Relaxed surfaces of NaNbTe2 (P63/mmc)

Miller indices refer to the conventional cell with roughly a = 3.7 Å, c = 16.4 Å. A slab's termination, or an adsorbate's site, needn't be the most stable one. Unless it was free, the lattice is the bulk crystal's, which may come from another functional.

A (0001) slab (4 Na, 4 Nb and 8 Te atoms), relaxed in r2SCAN+rVV10:
16
Lattice="3.8008 0 0 0 6.5831 0 0 0 30.8434" pbc="T T F"
Na 0 0.008 7.681
Te 0 4.358 9.638
Te 1.9 1.125 9.679
Nb 1.9 3.316 11.41
Nb 0 6.559 11.403
Te 1.9 1.097 13.161
Te 0 4.389 13.185
Na 0 0.011 15.415
Na 1.9 3.28 15.429
Te 0 2.194 17.682
Te 1.9 5.486 17.658
Nb 1.9 3.316 19.441
Nb 0 6.559 19.434
Te 0 2.166 21.164
Te 1.9 5.517 21.206
Na 1.9 3.283 23.163

A (0001) slab (2 Na, 2 Nb and 4 Te atoms), relaxed in r2SCAN+rVV10 with the first 3 atoms held:
8
Lattice="3.8008 0 0 -1.9004 3.2916 0 0 0 28.599" pbc="T T F"
Nb 0 0 11.416
Te 1.9 1.097 13.177
Na 0 0 15.422
Na 0 0 7.387
Te 1.9 1.097 9.653
Te 0 2.194 17.647
Nb 0 0 19.417
Te 0 2.194 21.177
